Relaxed structures from a DFT study of a (001) superlattice of rutile TiO2 and HfO2; 1 and 1 cation planes in turn, stress-free

They can include metastable forms, forms that only their symmetry keeps from distorting, and reference structures, such as a clean host or a free molecule. Many lattices were held, and may come from another functional. Learned potentials proposed many of the starting structures, and made any amorphous part.

A crystal, started in the rutile structure (HfTiO4), relaxed in PBEsol with the lattice free:
{"group": "Cmm2", "cell": {"a": 6.58, "b": 6.729, "c": 3.125}, "sites": [["Hf", "2b", 0, 0.5, 0.5072], ["O", "4d", 0.2052, 0.5, 0.01], ["O", "4e", 0, 0.1894, 0.513], ["Ti", "2a", 0, 0, 0.938]]}

A crystal, started in the rutile structure (HfTiO4), relaxed in r2SCAN+rVV10 with the lattice free:
{"group": "Cmm2", "cell": {"a": 6.577, "b": 6.712, "c": 3.125}, "sites": [["Hf", "2b", 0, 0.5, 0.5066], ["O", "4d", 0.2051, 0.5, 0.0089], ["O", "4e", 0, 0.1891, 0.5117], ["Ti", "2a", 0, 0, 0.9434]]}

A crystal, started in the rutile structure (HfTiO4), relaxed in LDA with the lattice free:
{"group": "Cmm2", "cell": {"a": 6.541, "b": 6.662, "c": 3.095}, "sites": [["Hf", "2b", 0, 0.5, 0.5069], ["O", "4d", 0.2057, 0.5, 0.0093], ["O", "4e", 0, 0.1888, 0.5097], ["Ti", "2a", 0, 0, 0.9463]]}
